Relaxed structures: amorphous SiO2/HfO2 with an oxide layer of 50% B and 50% Te

Each slab has the added oxide between SiO2 below and HfO2 above. Learned potentials melted, quenched and relaxed it. DFT then relaxed only its middle, for up to 12 steps.

A slab (B4Hf24O110Si24Te4), relaxed in r2SCAN:
166
Lattice="10.5 0 0 0 10.5 0 0 0 29" pbc="T T F"
O 5.556 5.339 5.108
O 2.915 6.08 5.134
O 3.831 10.454 5.147
O 4.749 7.971 5.228
O 6.627 9.704 5.251
O 1.243 9.675 5.382
Si 4.431 6.442 5.613
O 9.223 9.119 5.65
O 7.293 3.114 5.66
Si 5.069 9.499 5.687
O 1.045 4.351 5.768
O 0.517 7.113 5.767
Si 2.395 0.167 5.945
O 1.891 1.73 6
Si 1.555 5.878 6.024
O 9.864 2.401 6.071
Si 6.113 4.17 6.106
Si 0.204 8.68 6.158
Si 7.862 9.688 6.328
Si 0.844 2.901 6.505
Si 8.362 2.306 6.637
O 4.822 3.277 6.578
O 8.015 0.734 6.816
O 4.457 6.346 7.227
O 5.171 9.845 7.286
O 6.718 4.893 7.445
O 2.683 10.059 7.432
O 7.599 8.615 7.543
O 1.917 5.953 7.605
O 0.293 8.938 7.765
O 8.348 3.036 8.108
O 0.941 3.118 8.118
Si 4.509 2.993 8.158
Si 3.371 5.82 8.29
Si 4.021 10.445 8.267
O 3.85 1.557 8.357
Si 7.117 3.914 8.688
O 3.652 4.265 8.707
O 5.89 2.909 8.976
Si 7.629 8.257 9.096
O 8.107 6.748 9.385
Si 10.448 8.967 9.358
O 3.704 6.888 9.506
Si 0.875 3.215 9.724
O 6.147 8.324 9.714
O 8.843 9.173 9.696
O 4 9.622 9.658
O 0.43 7.503 9.898
O 0.641 10.283 9.991
O 7.509 4.461 10.134
O 1.013 4.789 10.111
Si 4.58 8.151 10.115
O 10.096 2.334 10.336
O 1.921 2.14 10.428
Si 8.048 5.853 10.727
Si 0.49 6.168 10.822
Si 0.644 1.153 10.875
Te 6.514 1.032 11.399
O 9.52 5.765 11.363
O 4.904 2.033 11.722
O 4.515 7.975 11.695
O 7.074 6.339 11.9
O 1.473 6.496 12.054
O 7.757 2.258 12.273
O 0.501 0.771 12.443
O 1.347 8.861 12.41
O 3.03 0.473 12.643
B 1.91 7.664 12.636
O 6.511 10.2 12.591
B 4.253 7.417 12.912
Si 3.874 1.821 12.999
O 2.844 3.13 13.117
Si 1.645 10.299 13.181
Si 6.599 5.979 13.415
O 3.009 7.54 13.443
O 6.413 4.341 13.597
O 5.152 6.663 13.613
Te 7.976 3.244 13.934
O 9.227 8.497 14.248
O 4.701 1.743 14.33
Te 2.768 4.514 14.462
O 7.664 6.435 14.51
O 1.626 10.122 14.746
Te 8.392 10.219 14.656
O 10.237 6.029 14.786
O 1.014 4.035 15.036
O 7.392 2.019 15.102
Si 9.026 7.109 15.085
B 10.39 4.793 15.387
O 6.942 9.455 15.57
O 3.616 3.746 15.873
O 4.722 10.206 16.089
O 9.358 0.138 16.163
O 9.46 4.201 16.169
Hf 4.399 1.841 16.319
O 3.233 7.763 16.315
B 5.851 9.537 16.434
Hf 2.568 9.659 16.542
O 8.937 7.418 16.623
O 2.744 1.158 17.001
O 5.948 8.807 17.602
O 5.669 2.191 17.729
O 0.843 9.362 17.826
O 5.411 5.862 17.853
O 0.439 2.204 17.967
Hf 4.218 7.437 17.984
Hf 9.833 0.469 18.127
Hf 9.584 3.753 18.221
O 0.019 5.674 18.218
O 3.455 9.324 18.373
Hf 9.555 7.578 18.492
O 8.467 1.871 18.593
O 8.609 9.465 18.782
O 7.798 4.235 18.928
O 2.623 3.954 19.265
O 2.729 7.058 19.268
Hf 6.631 2.313 19.399
O 7.916 7.11 19.416
Hf 6.445 5.614 19.467
Hf 6.765 9.064 19.529
Hf 1.757 2.19 19.571
Hf 1.518 5.539 19.607
Hf 1.92 9.344 19.65
O 6.04 0.391 19.919
O 0.281 0.373 19.969
O 2.806 0.605 19.969
O 0.13 3.83 20.038
O 5.429 7.531 19.981
O 5.517 3.898 20.09
O 0.331 7.567 20.058
O 1.442 2.177 21.675
O 6.691 2.177 21.674
O 1.443 5.678 21.678
O 6.693 5.679 21.675
O 1.446 9.172 21.68
O 6.693 9.175 21.676
O 4.165 2.185 21.869
O 9.414 2.176 21.868
O 4.163 5.688 21.871
O 9.415 5.68 21.871
O 4.165 9.183 21.871
O 9.417 9.177 21.871
Hf 0.031 0.428 22.158
Hf 5.28 0.433 22.157
Hf 0.03 3.928 22.158
Hf 5.28 3.936 22.157
Hf 0.034 7.429 22.163
Hf 5.282 7.434 22.16
Hf 2.695 2.183 23.259
Hf 7.942 2.176 23.258
Hf 2.694 5.684 23.263
Hf 7.945 5.678 23.26
Hf 2.697 9.181 23.264
Hf 7.946 9.177 23.26
O 1.399 0.433 23.633
O 6.647 0.431 23.632
O 1.399 3.934 23.633
O 6.649 3.932 23.632
O 1.403 7.428 23.639
O 6.653 7.429 23.634
O 3.841 0.435 23.682
O 9.09 0.427 23.682
O 3.841 3.935 23.683
O 9.09 3.926 23.681
O 3.846 7.436 23.69
O 9.095 7.429 23.688

A slab (B4Hf24O110Si24Te4), relaxed in r2SCAN:
166
Lattice="10.5 0 0 0 10.5 0 0 0 29" pbc="T T F"
O 7.792 6.409 5.167
O 9.318 0.576 5.28
O 6.5 4.325 5.319
O 5.131 6.697 5.274
O 0.735 9.336 5.304
O 4.4 3.028 5.357
O 9.634 3.344 5.45
O 1.735 3.892 5.542
O 7.236 1.981 5.605
O 2.828 7.731 5.564
Si 6.416 5.857 5.741
O 10.344 5.91 5.657
Si 8.843 1.992 5.94
Si 5.953 2.95 5.921
O 9.013 8.357 5.92
Si 9.833 9.723 6.016
Si 0.259 4.372 6.061
Si 9.035 6.769 6.122
Si 2.049 9.017 6.161
Si 3.193 3.701 6.27
O 2.794 10.474 6.269
Si 3.943 6.858 6.377
O 3.531 5.275 6.751
O 3.059 2.506 7.392
O 6.294 5.914 7.37
O 9.304 1.963 7.509
O 5.747 2.725 7.51
Si 2.815 0.906 7.621
O 4.352 7.884 7.613
O 1.593 8.544 7.644
O 9.842 10.011 7.616
O 0.318 4.396 7.688
O 8.743 6.346 7.695
Si 10.226 0.905 8.343
O 1.346 0.961 8.312
O 3.918 0.04 8.507
Si 7.461 5.685 8.472
O 7.516 4.09 8.789
Si 4.19 8.95 8.828
Si 6.124 3.284 8.966
Si 0.596 4.899 9.183
O 1.286 6.378 9.154
Si 1.522 7.985 9.193
O 5.095 4.435 9.543
O 1.412 3.622 9.79
O 7.038 6.484 9.788
O 3.036 8.282 9.772
O 9.854 1.138 9.891
O 5.451 8.833 9.882
O 6.155 2.045 10
O 9.77 5.024 10.098
O 0.616 8.852 10.206
O 3.648 2.191 10.525
O 9.057 7.671 10.728
Si 2.471 3.241 10.936
Si 4.685 4.786 11.081
O 8.49 3.03 11.222
Si 7.768 6.883 11.163
Si 9.143 1.542 11.283
Si 5.121 2.067 11.268
O 3.1 4.707 11.269
Si 9.21 4.449 11.516
O 8.055 0.416 11.614
O 5.031 6.29 11.562
Te 5.011 8.19 11.643
Si 10.296 8.32 11.551
O 5.327 3.572 11.985
O 8.116 5.55 12.022
O 6.833 7.955 12.014
O 5.28 0.877 12.31
O 1.935 2.608 12.291
O 0.682 7.311 12.385
O 10.124 1.613 12.585
O 10.417 4.228 12.564
O 9.536 9.34 12.589
B 8.348 10.05 12.663
Si 0.567 2.82 13.132
O 7.475 10.006 13.686
Hf 5.746 0.327 14.232
O 4.555 9.231 14.22
Te 0.323 6.84 14.558
O 2.062 7.527 14.569
O 1.027 2.845 14.651
O 4.51 1.893 14.913
O 9.028 3.911 14.976
O 5.698 4.484 15.124
Te 3.78 3.571 15.156
B 5.496 5.873 15.246
O 4.228 6.267 15.187
O 6.527 6.763 15.472
O 7.113 1.502 15.596
Hf 3.595 8.194 15.59
O 0.861 5.446 15.767
O 10.286 8.255 15.844
Hf 7.457 3.545 16.036
O 6.086 10.043 16.234
Hf 0.05 3.618 16.293
O 2.32 9.441 16.547
B 6.938 0.594 16.605
B 7.304 6.664 16.611
O 3.593 3.612 16.994
O 7.775 5.479 17.048
O 0.846 1.951 17.121
O 8.822 2.88 17.306
Te 0.688 9.07 17.357
O 7.482 7.698 17.506
O 4.591 7.92 17.495
O 6.181 3.124 17.633
O 7.39 0.503 17.9
O 1.306 7.378 17.956
Hf 6.127 9.189 18.124
O 0.537 4.26 18.401
Hf 4.655 3.603 18.841
O 4.748 10.426 18.798
O 1.623 0.141 19.01
Hf 0.975 2.119 18.999
Hf 7.822 2.512 19.039
O 5.574 5.384 19.062
O 2.877 5.436 19.322
Hf 0.866 5.955 19.288
Hf 7.733 6.229 19.25
Hf 4.206 6.879 19.273
O 8.165 4.415 19.388
O 9.578 6.989 19.646
O 2.9 2.401 19.767
O 6.121 7.876 19.796
O 9.657 2.191 19.871
O 2.908 8.334 19.947
O 5.968 2.557 19.965
Hf 3.295 10.439 19.971
O 0.864 1.176 21.521
O 4.362 1.177 21.521
O 7.862 1.178 21.523
O 0.864 6.428 21.513
O 4.365 6.429 21.513
O 7.866 6.429 21.515
O 0.864 3.703 21.711
O 4.361 3.703 21.709
O 7.863 3.705 21.711
O 0.864 8.955 21.711
O 4.369 8.956 21.71
O 7.867 8.957 21.707
Hf 2.612 2.586 22.003
Hf 6.112 2.589 22.001
Hf 9.612 2.588 22.002
Hf 2.616 7.84 21.994
Hf 6.117 7.84 21.994
Hf 9.614 7.84 21.997
Hf 0.865 5.176 23.099
Hf 4.363 5.176 23.097
Hf 7.864 5.176 23.099
Hf 0.865 10.423 23.105
Hf 4.367 10.424 23.104
Hf 7.866 10.424 23.105
O 2.612 1.216 23.479
O 6.109 1.221 23.477
O 9.616 1.219 23.477
O 2.615 4.026 23.528
O 6.112 4.031 23.523
O 9.613 4.029 23.526
O 2.613 6.469 23.466
O 6.114 6.471 23.468
O 9.617 6.47 23.471
O 2.617 9.274 23.524
O 6.119 9.277 23.526
O 9.612 9.275 23.529

A slab (B4Hf24O110Si24Te4), relaxed in r2SCAN:
166
Lattice="10.5 0 0 0 10.5 0 0 0 29" pbc="T T F"
O 3.676 7.601 5.032
O 5.307 5.463 5.248
O 3.082 10.198 5.166
O 2.122 2.226 5.329
O 2.661 4.949 5.323
O 0.123 4.007 5.524
O 5.762 9.239 5.539
Si 3.829 6.07 5.63
Si 4.127 9.036 5.711
O 0.396 0.261 5.757
O 7.866 4.524 5.781
O 7.292 7.121 5.773
O 8.358 9.813 5.836
Si 1.979 0.696 5.905
O 8.884 2.026 5.882
Si 1.704 3.715 5.886
Si 6.698 5.622 6.128
Si 9.169 3.607 6.206
Si 7.172 8.71 6.205
Si 9.377 0.523 6.335
O 3.804 6.419 7.212
O 4.008 9.13 7.328
O 2.336 0.606 7.5
O 1.901 3.538 7.488
O 6.119 5.39 7.68
O 9.402 3.874 7.792
O 7.287 8.563 7.839
O 9.405 0.626 7.961
O 8.967 6.445 8.075
Si 3.455 10.267 8.324
Si 4.685 5.792 8.403
Si 9.754 5.168 8.696
O 0.86 5.498 8.749
Si 8.414 7.812 8.75
O 4.608 0.813 8.846
Si 2.021 4.333 8.879
O 9.74 8.74 8.881
O 3.595 4.733 9.032
Si 9.693 10.293 9.29
O 2.926 9.405 9.584
O 5.094 6.707 9.659
O 0.542 0.205 10.069
O 1.597 3.421 10.149
O 9.17 5.024 10.183
O 8.441 0.051 10.279
O 7.88 7.599 10.256
Si 4.919 1.205 10.418
O 6.443 1.663 10.541
O 8.873 2.573 10.786
O 4.114 2.492 10.989
Si 7.898 1.34 11.084
Si 3.401 9.276 11.127
Si 4.846 6.605 11.263
O 4.621 10.35 11.294
Si 9.113 4.029 11.441
Si 0.881 0.178 11.649
O 3.737 7.762 11.577
Si 1.355 3.232 11.748
O 4.533 5.089 11.689
Si 7.643 7.555 11.85
O 2.152 9.761 12.029
O 1.146 1.679 12.127
O 6.148 7.018 12.093
Si 4.13 3.604 12.202
O 0.043 4.049 12.195
O 7.984 4.369 12.536
O 7.713 9.001 12.543
O 10.167 10.014 12.472
O 2.575 3.773 12.638
O 7.975 1.03 12.679
O 8.643 6.613 12.693
Si 8.674 10.138 13.113
O 5.01 3.025 13.398
B 8.191 5.476 13.368
O 8.02 5.42 14.681
O 8.961 10.02 14.704
B 5.169 2.886 14.776
O 2.497 7.157 14.768
O 5.545 1.582 15.149
Te 3.922 8.38 15.261
Te 0.294 9.588 15.286
O 4.97 3.931 15.593
O 0.71 0.872 15.742
O 9.761 2.819 15.769
O 0.235 5.833 15.828
O 5.07 7.027 15.876
B 0.459 2.213 15.973
Te 2.084 5.669 16.091
Hf 9.062 4.634 16.266
O 1.553 2.951 16.426
Te 6.672 0.839 16.56
O 2.905 9.214 16.587
O 6.136 9.549 16.58
O 10.15 8.788 16.762
Hf 5.5 5.34 16.982
O 7.178 4.356 17.23
O 2.762 6.781 17.419
B 1.587 3.248 17.788
O 5.533 1.427 17.938
O 9.685 4.666 18.058
O 1.838 4.504 18.219
O 4.724 4.284 18.473
O 8.21 7.473 18.535
O 8.12 10.085 18.452
O 1.038 2.287 18.613
O 5.621 6.697 18.647
Hf 6.563 8.575 18.578
Hf 2.683 8.439 18.733
O 1.189 9.848 18.699
Hf 9.805 8.574 18.809
O 4.552 9.27 18.779
O 8.146 2.297 18.88
Hf 6.309 3.058 19.076
O 0.76 7.265 19.243
Hf 9.854 3.186 19.318
O 3.199 1.548 19.966
Hf 1.483 5.603 20.143
O 3.149 6.909 20.076
Hf 4.655 0.273 20.167
Hf 8.188 0.552 20.227
Hf 1.43 0.668 20.178
Hf 4.678 5.559 20.163
O 6.293 1.547 20.423
O 10.018 1.511 20.495
O 6.56 9.45 20.477
O 6.326 4.336 20.582
O 9.715 9.482 20.584
O 2.878 9.599 20.644
O 3.052 4.421 20.66
O 10.314 4.467 20.672
O 1.25 0.274 22.282
O 4.75 0.277 22.277
O 8.241 0.276 22.279
O 1.252 5.526 22.287
O 4.754 5.528 22.288
O 8.243 5.527 22.29
O 1.255 2.997 22.476
O 4.751 3 22.481
O 8.25 3 22.478
O 1.253 8.247 22.478
O 4.756 8.246 22.481
O 8.252 8.246 22.478
Hf 3.003 4.113 22.769
Hf 6.501 4.117 22.772
Hf 10.003 4.113 22.767
Hf 3.005 9.361 22.762
Hf 6.503 9.362 22.762
Hf 10.002 9.361 22.764
Hf 1.252 1.524 23.865
Hf 4.751 1.522 23.865
Hf 8.249 1.526 23.864
Hf 1.254 6.776 23.87
Hf 4.755 6.775 23.875
Hf 8.252 6.777 23.874
O 3.005 0.227 24.235
O 6.497 0.229 24.236
O 9.995 0.229 24.235
O 3.003 5.479 24.244
O 10.004 5.479 24.242
O 3 2.669 24.294
O 6.501 2.671 24.295
O 10.003 2.67 24.288
O 6.5 5.48 24.252
O 3.003 7.921 24.293
O 6.505 7.924 24.297
O 10.003 7.922 24.293

A slab (B4Hf24O110Si24Te4), relaxed in r2SCAN:
166
Lattice="10.5 0 0 0 10.5 0 0 0 30" pbc="T T F"
O 2.317 4.683 5.48
O 10.159 4.002 5.642
O 4.77 3.497 5.673
O 4.715 6.122 5.75
O 7.372 3.883 6.032
Si 3.841 4.795 6.072
O 1.594 2.268 6.254
Si 1.159 3.825 6.268
O 6.919 7.622 6.284
O 6.469 1.469 6.505
O 2.811 0.039 6.626
Si 6.066 3.047 6.556
Si 8.874 3.632 6.594
O 8.157 9.908 6.627
Si 5.41 7.195 6.76
O 4.389 8.449 6.828
O 8.982 2.022 6.887
O 9.612 7.793 7.041
Si 7.846 0.887 7.183
Si 8.081 8.376 7.168
Si 2.26 1.358 7.402
Si 3.17 9.232 7.519
O 3.602 4.779 7.671
O 1.856 8.238 7.686
O 1.033 4.197 7.855
O 8.996 4.578 7.916
O 5.712 3.369 8.128
O 3.384 2.216 8.215
Si 0.318 7.854 8.161
O 5.585 6.609 8.275
O 1.217 0.791 8.505
Si 4.162 3.597 8.614
O 7.567 8.204 8.727
O 7.768 0.681 8.768
Si 10.361 4.846 8.769
O 0.245 6.421 8.935
O 3.718 9.927 8.896
O 10.392 9.069 9.138
Si 6.331 7.414 9.482
Si 0.442 0.013 9.649
O 3.923 3.814 10.157
O 10.294 4.18 10.202
O 5.375 8.471 10.219
Si 4.661 9.919 10.214
O 5.813 0.544 10.326
O 9.84 1.051 10.275
Si 7.427 0.785 10.366
O 6.678 6.378 10.685
O 7.69 2.171 11.217
O 1.014 10.124 11.157
O 8.123 10.089 11.328
O 3.657 10.124 11.433
Si 3.528 4.036 11.701
Si 0.277 4.447 11.717
O 1.895 4.212 11.76
Te 9.858 0.158 12.079
O 4.564 5.251 12.065
Si 6.128 5.689 12.072
O 0.067 6.028 12.113
O 7.217 4.511 12.286
Si 8.052 3.142 12.472
O 9.686 3.518 12.54
O 4.013 2.732 12.558
O 10.088 8.823 12.821
Te 9.223 7.141 12.926
Si 3.414 10.082 13
O 6.3 6.699 13.331
O 3.076 8.54 13.319
O 2.273 0.751 13.501
O 4.621 0.321 13.785
O 7.564 2.442 13.855
O 2.679 5.894 14.054
Te 3.558 1.991 14.264
O 2.167 3.551 14.331
Si 3.039 7.436 14.508
O 9.84 6.823 14.595
B 2.098 4.849 14.742
Si 5.984 6.743 14.961
B 7.833 2.523 15.222
O 4.504 7.389 15.167
O 6.058 5.226 15.529
O 9.073 2.933 15.579
O 7.058 7.698 15.647
O 1.966 7.942 15.56
O 1.327 5.122 15.865
O 6.878 2.224 16.172
Hf 0.338 7.07 16.395
O 1.241 2.064 16.648
Hf 0.006 3.645 16.66
O 7.318 10.491 16.675
O 9.623 5.537 16.972
O 2.941 10.497 17.04
O 9.478 8.386 17.089
B 6.921 1.193 17.167
Te 5.272 4.453 17.23
Hf 7.297 8.663 17.36
Si 1.922 1.062 17.692
O 4.861 6.093 17.936
O 1.506 7.646 18.137
O 5.369 8.651 18.05
Hf 3.4 8.792 18.122
O 6.894 4.26 18.221
O 6.554 1.358 18.462
O 9.921 3.569 18.518
O 0.844 0.103 18.559
Hf 8.63 5.589 18.741
O 7.306 7.038 18.765
O 2.522 2.063 18.905
B 3.105 3.382 19.038
O 2.333 4.522 19
Hf 10.132 8.881 18.984
O 4.48 3.448 19.066
O 8.298 9.584 19.208
O 10.074 6.867 19.419
O 3.383 9.949 19.644
O 3.457 7.253 19.781
Hf 1.641 6.267 19.882
Hf 5.487 7.053 19.878
Hf 6.471 3.387 20.206
Hf 6.929 0.212 20.319
O 8.242 4.558 20.374
Hf 1.818 0.187 20.502
O 8.178 1.932 20.457
Hf 9.777 3.217 20.471
O 0.694 9.017 20.715
O 5.681 5.241 20.773
O 5.933 8.842 20.766
O 0.528 1.695 20.884
O 5.629 1.66 20.897
O 0.469 4.966 20.873
O 1.817 3.461 22.501
O 7.067 3.458 22.504
O 1.812 6.968 22.499
O 7.064 6.957 22.503
O 1.819 10.459 22.496
O 7.07 10.452 22.504
O 4.544 3.459 22.698
O 9.791 3.461 22.692
O 4.539 6.959 22.695
O 9.788 6.961 22.692
O 4.544 10.459 22.697
O 9.793 10.46 22.691
Hf 0.409 1.71 22.982
Hf 5.659 1.708 22.99
Hf 0.406 5.212 22.983
Hf 5.656 5.211 22.989
Hf 0.408 8.71 22.98
Hf 5.657 8.709 22.988
Hf 3.072 3.458 24.085
Hf 8.324 3.458 24.085
Hf 3.069 6.96 24.083
Hf 8.322 6.959 24.085
Hf 3.072 10.457 24.082
Hf 8.327 10.456 24.084
O 1.78 1.711 24.453
O 4.221 1.708 24.511
O 7.033 1.71 24.459
O 9.473 1.707 24.505
O 1.777 5.214 24.454
O 4.217 5.209 24.511
O 7.03 5.211 24.458
O 9.47 5.21 24.508
O 1.779 8.715 24.454
O 4.22 8.707 24.51
O 7.03 8.708 24.461
O 9.472 8.709 24.508

A slab (B4Hf24O110Si24Te4), relaxed in r2SCAN:
166
Lattice="10.5 0 0 0 10.5 0 0 0 29" pbc="T T F"
O 1.498 8.148 5.028
O 9.318 9.075 5.13
O 4.139 8.991 5.158
O 3.448 6.298 5.448
O 6.758 9.815 5.397
Si 2.994 7.885 5.631
Si 0.307 8.926 5.819
O 0.81 10.486 5.922
Si 5.265 9.789 6.084
Si 8.231 9.89 6.056
O 5.073 0.924 6.258
O 8.931 0.849 6.448
O 4.364 3.748 6.489
O 0.397 2.699 6.7
Si 3.603 5.219 6.709
Si 0.012 1.104 6.811
Si 4.455 2.186 7.095
O 2.082 4.79 7.139
O 2.825 8.132 7.239
O 10.45 8.149 7.238
O 2.952 1.601 7.294
O 5.263 8.869 7.461
O 8.076 9.159 7.489
Si 1.056 3.74 7.809
O 4.382 6.175 7.816
O 8.307 6.559 7.909
Si 4.171 7.804 8.097
Si 9.045 8.014 8.067
O 0.596 0.721 8.309
O 5.297 2.321 8.494
Si 2.056 1.378 8.627
O 6.665 4.502 8.609
O 10.365 4.466 8.616
O 1.802 2.94 9
Si 7.478 5.796 9.094
Si 6.113 3.281 9.497
O 6.131 6.49 9.729
O 4.198 8.187 9.671
O 9.05 8.285 9.668
O 2.764 0.797 9.956
Si 9.976 4.614 10.181
O 8.55 5.411 10.241
O 7.206 2.389 10.287
O 3.24 5.654 10.342
O 8.604 0.128 10.64
O 5.218 4.098 10.587
Si 4.869 5.677 10.564
O 9.757 3.155 10.833
O 6.591 8.891 10.814
Si 8.208 9.052 10.828
O 0.617 5.538 10.865
Si 5.132 8.221 11.046
Si 2.061 5.952 11.454
Si 2.836 1.118 11.564
Te 8.45 1.779 11.602
O 5.017 6.741 11.789
O 2.105 7.545 11.805
O 4.372 1.546 11.926
O 1.979 2.393 12.093
O 4.315 9.082 12.144
O 8.754 8.439 12.229
O 2.158 10.3 12.249
Si 2.76 8.822 12.585
O 6.846 1.163 12.709
O 2.326 4.976 12.741
Si 5.491 1.977 13.022
O 7.345 5.88 12.985
O 5.886 3.59 13.136
Si 2.003 3.486 13.291
O 9.899 6.51 13.845
Te 8.324 7.385 13.78
O 0.507 3.471 13.941
O 8.348 3.651 13.925
Si 6.98 4.55 13.853
O 2.574 8.467 14.144
O 4.923 1.633 14.51
O 3.083 3.17 14.465
O 9.45 1.413 14.735
Si 9.652 3.019 14.658
B 4.049 2.469 15.175
O 6.522 5.029 15.328
B 1.998 8.938 15.287
O 1.838 10.304 15.41
O 8.977 9.473 15.833
Te 8.155 0.616 15.991
O 9.628 3.629 16.179
Te 10.425 5.709 16.231
O 1.657 8.084 16.291
O 9.078 7.041 16.357
B 1.468 0.541 16.508
O 1.592 1.879 16.466
O 4.21 2.638 16.51
B 6.409 5.745 16.515
O 6.138 7.057 16.619
O 9.237 1.068 17.481
O 1.413 5.247 17.569
Hf 2.245 3.289 17.744
O 6.61 4.952 17.668
O 1.068 10.365 17.687
Hf 8.982 8.536 17.753
O 7.144 9.856 17.755
O 7.238 2.414 18.012
O 3.887 4.56 18.003
O 9.56 5.229 17.953
O 3.781 7.279 18.008
O 3.951 9.699 17.951
Hf 5.571 8.275 18.217
Hf 2.136 8.454 18.231
Hf 5.322 3.13 18.282
Hf 9.13 3.158 18.299
O 0.129 7.671 18.531
O 0.542 2.576 18.754
O 7.703 7.478 18.789
O 3.335 2.127 18.905
Hf 7.371 0.638 19.412
Hf 3.957 0.371 19.547
Hf 0.181 0.647 19.463
Hf 7.183 5.712 19.514
Hf 0.497 5.793 19.469
Hf 3.74 5.859 19.489
O 5.604 1.598 19.631
O 5.515 6.888 19.731
O 9.166 9.753 19.664
O 2.087 7.049 19.807
O 8.976 1.795 19.911
O 2.037 4.48 19.938
O 2.028 9.921 19.931
O 5.595 4.341 19.963
O 8.939 4.524 19.995
O 5.656 9.611 19.953
O 3.8 0.344 21.606
O 7.319 0.346 21.611
O 0.315 0.351 21.611
O 0.316 5.601 21.606
O 3.816 5.597 21.609
O 7.298 5.6 21.611
O 0.31 3.078 21.809
O 3.809 3.068 21.793
O 7.304 3.074 21.799
O 0.315 8.324 21.798
O 3.813 8.32 21.8
O 7.316 8.324 21.808
Hf 2.063 4.191 22.09
Hf 5.555 4.193 22.094
Hf 9.057 4.189 22.091
Hf 2.063 9.441 22.092
Hf 5.562 9.435 22.09
Hf 9.066 9.443 22.098
Hf 0.311 1.605 23.195
Hf 3.807 1.604 23.187
Hf 7.307 1.607 23.189
Hf 0.315 6.857 23.189
Hf 3.812 6.853 23.193
Hf 7.311 6.853 23.195
O 2.059 0.313 23.567
O 5.557 0.313 23.554
O 9.065 0.315 23.569
O 2.064 2.755 23.618
O 5.554 2.753 23.618
O 9.053 2.754 23.617
O 2.064 5.564 23.561
O 5.557 5.561 23.572
O 9.06 5.563 23.558
O 2.062 8.005 23.619
O 5.561 8.003 23.62
O 9.067 8.003 23.621
